Relaxed structures: Fm-3m NaCl(100) on C2/m Y2Si2O7(110)

7 cells of NaCl(100) on 4 of Y2Si2O7(110), with [001] along [1-10]; the film is strained by +2.1% and −3.9% in the plane and +0.7% along its normal. The learned potential PET-MAD placed the film on the substrate, for up to three pairs of terminations. DFT then relaxed up to 6 Å on each side of the interface, with the rest of the substrate held and the rest of the film rigid, and the same atoms of each slab alone.

The interface (49 Cl, 49 Na, 112 O, 32 Si and 32 Y atoms), relaxed in r2SCAN+rVV10:
274
Lattice="-0.6992 5.6056 0 -18.8709 0 0 0 0 53.76" pbc="T T F"
O -14.545 2.728 7.183
O -9.827 2.728 7.183
O -5.109 2.728 7.183
O -0.392 2.728 7.183
O -16.033 0.401 7.444
O -11.315 0.401 7.444
O -6.598 0.401 7.444
O -1.88 0.401 7.444
Y -17.734 4.125 7.795
Y -13.017 4.125 7.795
Y -8.299 4.125 7.795
Y -3.581 4.125 7.795
Si -15.37 1.703 8.127
Si -10.653 1.703 8.127
Si -5.935 1.703 8.127
Si -1.217 1.703 8.127
O -16.503 2.684 8.855
O -11.786 2.684 8.855
O -7.068 2.684 8.855
O -2.35 2.684 8.855
O -14.418 1.182 9.384
O -9.701 1.182 9.384
O -4.983 1.182 9.384
O -0.265 1.182 9.384
O -18.429 4.527 9.796
O -13.711 4.527 9.796
O -8.994 4.527 9.796
O -4.276 4.527 9.796
Si -18.608 0.114 10.504
Si -13.89 0.114 10.504
Si -9.172 0.114 10.504
Si -4.455 0.114 10.504
Y -16.979 3.091 10.998
Y -12.261 3.091 10.998
Y -7.544 3.091 10.998
Y -2.826 3.091 10.998
O -15.829 5.031 11.296
O -11.111 5.031 11.296
O -6.394 5.031 11.296
O -1.676 5.031 11.296
O -17.692 1.02 11.504
O -12.974 1.02 11.504
O -8.256 1.02 11.504
O -3.539 1.02 11.504
O -15.531 2.363 12.648
O -10.813 2.363 12.648
O -6.095 2.363 12.648
O -1.378 2.363 12.648
O -18.125 4.017 12.677
O -13.407 4.017 12.677
O -8.689 4.017 12.677
O -3.971 4.017 12.677
Y -16.251 0.287 13.076
Y -11.533 0.287 13.076
Y -6.815 0.287 13.076
Y -2.098 0.287 13.076
Si -14.607 3.362 13.549
Si -9.889 3.362 13.549
Si -5.171 3.362 13.549
Si -0.453 3.362 13.549
O -15.531 4.506 14.257
O -10.813 4.506 14.257
O -6.095 4.506 14.257
O -1.378 4.506 14.257
O -18.61 2.48 14.723
O -13.892 2.48 14.723
O -9.174 2.48 14.723
O -4.457 2.48 14.723
O -16.971 0.454 15.19
O -12.253 0.454 15.19
O -7.535 0.454 15.19
O -2.818 0.454 15.19
Si -17.895 1.598 15.898
Si -13.177 1.598 15.898
Si -8.46 1.598 15.898
Si -3.742 1.598 15.898
Y -16.251 4.674 16.371
Y -11.533 4.674 16.371
Y -6.815 4.674 16.371
Y -2.098 4.674 16.371
O -14.377 0.944 16.769
O -9.659 0.944 16.769
O -4.942 0.944 16.769
O -0.224 0.944 16.769
O -16.971 2.597 16.799
O -12.253 2.597 16.799
O -7.535 2.597 16.799
O -2.818 2.597 16.799
O -14.832 3.926 18.031
O -10.114 3.926 18.031
O -5.396 3.926 18.031
O -0.678 3.926 18.031
O -17.425 5.58 18.061
O -12.708 5.58 18.061
O -7.99 5.58 18.061
O -3.272 5.58 18.061
Y -15.552 1.849 18.459
Y -10.834 1.849 18.459
Y -6.116 1.849 18.459
Y -1.398 1.849 18.459
Si -18.625 4.925 18.932
Si -13.907 4.925 18.932
Si -9.19 4.925 18.932
Si -4.472 4.925 18.932
O -18.85 0.463 19.64
O -14.132 0.463 19.64
O -9.415 0.463 19.64
O -4.697 0.463 19.64
O -17.91 4.043 20.107
O -13.193 4.043 20.107
O -8.475 4.043 20.107
O -3.757 4.043 20.107
O -16.272 2.017 20.573
O -11.554 2.017 20.573
O -6.836 2.017 20.573
O -2.119 2.017 20.573
Si -17.196 3.161 21.281
Si -12.478 3.161 21.281
Si -7.76 3.161 21.281
Si -3.043 3.161 21.281
Y -14.852 0.631 21.754
Y -10.135 0.631 21.754
Y -5.417 0.631 21.754
Y -0.699 0.631 21.754
O -18.395 2.506 22.153
O -13.678 2.506 22.153
O -8.96 2.506 22.153
O -4.242 2.506 22.153
O -16.272 4.16 22.182
O -11.554 4.16 22.182
O -6.836 4.16 22.182
O -2.119 4.16 22.182
O -9.396 5.499 23.27
O -14.118 5.553 23.266
O -4.693 5.479 23.359
O -15.972 1.507 23.547
O -1.843 1.497 23.519
O -11.302 1.574 23.481
O -18.836 5.517 23.461
O -6.528 1.465 23.554
Y -10.062 3.424 23.816
Y -14.772 3.463 23.764
Y -5.394 3.401 23.879
Y -0.72 3.438 23.874
Si -7.777 0.749 24.309
Si -3.053 0.781 24.337
Si -12.526 0.866 24.283
Si -17.228 0.912 24.376
O -18.101 2.144 25.009
O -8.658 1.896 25.057
O -3.929 1.934 25.104
O -13.439 1.972 25.086
O -12.556 5.314 25.227
O -7.972 5.157 25.325
O -3.122 5.287 25.382
O -16.734 0.1 25.727
O -15.281 4.123 25.765
O -10.723 3.555 25.904
O -5.94 3.673 26.047
O -1.1 3.774 26.087
Si -11.75 4.688 26.498
Si -7.126 4.657 26.667
Si -2.261 4.783 26.707
Si -16.316 4.993 26.696
Y -9.49 2.187 27.062
Y -18.65 2.371 27.122
Y -14.327 2.624 27.061
Y -4.675 2.26 27.155
O -10.248 0.213 27.285
O -5.795 0.366 27.37
O -0.87 0.476 27.404
O -14.841 0.537 27.532
O -12.741 3.919 27.49
O -8.048 3.715 27.607
O -16.96 3.776 27.58
O -3.219 3.849 27.617
Na -11.656 4.975 29.421
Cl -11.052 2.285 29.559
Na -5.813 0.121 29.678
Cl -3.264 0.817 29.729
Cl -16.974 1.087 29.743
Cl -5.855 3 29.724
Cl -0.721 3.369 29.68
Na -0.657 0.494 29.753
Na -14.255 0.803 29.831
Cl -14.422 3.685 29.887
Na -3.339 3.667 29.885
Na -17.037 3.927 29.855
Cl -8.386 0.217 29.977
Na -8.495 3.156 29.991
Na -11.347 2.072 32.413
Cl -14.01 1.386 32.544
Cl -11.755 4.862 32.477
Cl -5.744 0.088 32.576
Na -3.152 0.573 32.573
Cl -0.488 0.747 32.557
Na -16.708 1.18 32.561
Na -6.053 2.885 32.593
Cl -3.416 3.366 32.599
Na -0.768 3.544 32.605
Cl -17.018 3.98 32.598
Na -14.327 4.19 32.629
Na -9.131 5.453 32.637
Cl -8.719 2.652 32.657
Na -5.739 0.038 35.377
Cl -3.093 0.438 35.377
Na -0.448 0.839 35.377
Cl -16.672 1.239 35.377
Na -14.027 1.64 35.377
Cl -11.381 2.04 35.377
Na -8.735 2.44 35.377
Cl -6.089 2.841 35.377
Na -3.443 3.241 35.377
Cl -0.797 3.642 35.377
Na -17.022 4.042 35.377
Cl -14.376 4.442 35.377
Na -11.73 4.843 35.377
Cl -9.084 5.243 35.377
Cl -5.739 0.038 38.171
Na -3.093 0.438 38.171
Cl -0.448 0.839 38.171
Na -16.672 1.239 38.171
Cl -14.027 1.64 38.171
Na -11.381 2.04 38.171
Cl -8.735 2.44 38.171
Na -6.089 2.841 38.171
Cl -3.443 3.241 38.171
Na -0.797 3.642 38.171
Cl -17.022 4.042 38.171
Na -14.376 4.442 38.171
Cl -11.73 4.843 38.171
Na -9.084 5.243 38.171
Na -5.739 0.038 40.965
Cl -3.093 0.438 40.965
Na -0.448 0.839 40.965
Cl -16.672 1.239 40.965
Na -14.027 1.64 40.965
Cl -11.381 2.04 40.965
Na -8.735 2.44 40.965
Cl -6.089 2.841 40.965
Na -3.443 3.241 40.965
Cl -0.797 3.642 40.965
Na -17.022 4.042 40.965
Cl -14.376 4.442 40.965
Na -11.73 4.843 40.965
Cl -9.084 5.243 40.965
Cl -5.734 0.04 43.744
Cl -0.442 0.84 43.744
Cl -14.021 1.641 43.744
Cl -8.729 2.442 43.744
Cl -3.437 3.243 43.744
Cl -17.016 4.044 43.744
Cl -11.725 4.845 43.744
Na -3.084 0.447 43.777
Na -16.663 1.247 43.777
Na -11.371 2.048 43.777
Na -6.079 2.849 43.777
Na -0.788 3.65 43.777
Na -14.367 4.451 43.777
Na -9.075 5.251 43.777
Na -5.737 0.042 46.495
Na -0.445 0.843 46.495
Na -14.024 1.644 46.495
Na -8.732 2.445 46.495
Na -3.44 3.245 46.495
Na -17.019 4.046 46.495
Na -11.727 4.847 46.495
Cl -3.09 0.44 46.604
Cl -16.669 1.241 46.604
Cl -11.378 2.042 46.604
Cl -6.086 2.843 46.604
Cl -0.794 3.644 46.604
Cl -14.373 4.444 46.604
Cl -9.081 5.245 46.604

The strained slab of Fm-3m NaCl(100) alone (49 Cl and 49 Na atoms), relaxed in r2SCAN+rVV10:
98
Lattice="-0.6992 5.6056 0 -18.8709 0 0 0 0 30.24" pbc="T T F"
Cl -3.097 0.437 6.698
Cl -16.677 1.238 6.694
Cl -11.385 2.04 6.691
Cl -6.093 2.84 6.69
Cl -0.801 3.639 6.692
Cl -14.38 4.443 6.693
Cl -9.088 5.245 6.692
Na -5.743 0.035 6.806
Na -0.452 0.836 6.807
Na -14.03 1.641 6.807
Na -8.741 2.447 6.806
Na -3.447 3.243 6.803
Na -17.025 4.043 6.804
Na -11.734 4.84 6.805
Cl -5.743 0.037 9.547
Na -3.098 0.434 9.51
Cl -0.451 0.835 9.548
Na -16.676 1.237 9.507
Cl -14.031 1.638 9.545
Na -11.386 2.042 9.503
Cl -8.738 2.443 9.545
Na -6.092 2.838 9.501
Cl -3.447 3.238 9.545
Na -0.799 3.64 9.505
Cl -17.026 4.038 9.544
Na -14.382 4.444 9.507
Cl -11.735 4.843 9.543
Na -9.089 5.254 9.508
Na -5.744 0.033 12.323
Cl -3.098 0.434 12.323
Na -0.453 0.834 12.323
Cl -16.677 1.235 12.323
Na -14.031 1.635 12.323
Cl -11.386 2.035 12.323
Na -8.74 2.436 12.323
Cl -6.094 2.836 12.323
Na -3.448 3.237 12.323
Cl -0.802 3.637 12.323
Na -17.027 4.037 12.323
Cl -14.381 4.438 12.323
Na -11.735 4.838 12.323
Cl -9.089 5.239 12.323
Cl -5.744 0.033 15.117
Na -3.098 0.434 15.117
Cl -0.453 0.834 15.117
Na -16.677 1.235 15.117
Cl -14.031 1.635 15.117
Na -11.386 2.035 15.117
Cl -8.74 2.436 15.117
Na -6.094 2.836 15.117
Cl -3.448 3.237 15.117
Na -0.802 3.637 15.117
Cl -17.027 4.037 15.117
Na -14.381 4.438 15.117
Cl -11.735 4.838 15.117
Na -9.089 5.239 15.117
Na -5.744 0.033 17.911
Cl -3.098 0.434 17.911
Na -0.453 0.834 17.911
Cl -16.677 1.235 17.911
Na -14.031 1.635 17.911
Cl -11.386 2.035 17.911
Na -8.74 2.436 17.911
Cl -6.094 2.836 17.911
Na -3.448 3.237 17.911
Cl -0.802 3.637 17.911
Na -17.027 4.037 17.911
Cl -14.381 4.438 17.911
Na -11.735 4.838 17.911
Cl -9.089 5.239 17.911
Cl -5.739 0.035 20.69
Na -3.089 0.442 20.723
Cl -0.447 0.836 20.69
Na -16.668 1.243 20.723
Cl -14.026 1.637 20.69
Na -11.376 2.043 20.723
Cl -8.734 2.438 20.69
Na -6.084 2.844 20.723
Cl -3.442 3.238 20.69
Na -0.793 3.645 20.723
Cl -17.021 4.039 20.69
Na -14.372 4.446 20.723
Cl -11.73 4.84 20.69
Na -9.08 5.247 20.723
Na -5.742 0.038 23.441
Na -0.45 0.838 23.441
Na -14.029 1.639 23.441
Na -8.737 2.44 23.441
Na -3.445 3.241 23.441
Na -17.024 4.042 23.441
Na -11.733 4.842 23.441
Cl -3.095 0.436 23.55
Cl -16.674 1.237 23.55
Cl -11.383 2.038 23.55
Cl -6.091 2.838 23.55
Cl -0.799 3.639 23.55
Cl -14.378 4.44 23.55
Cl -9.086 5.241 23.55
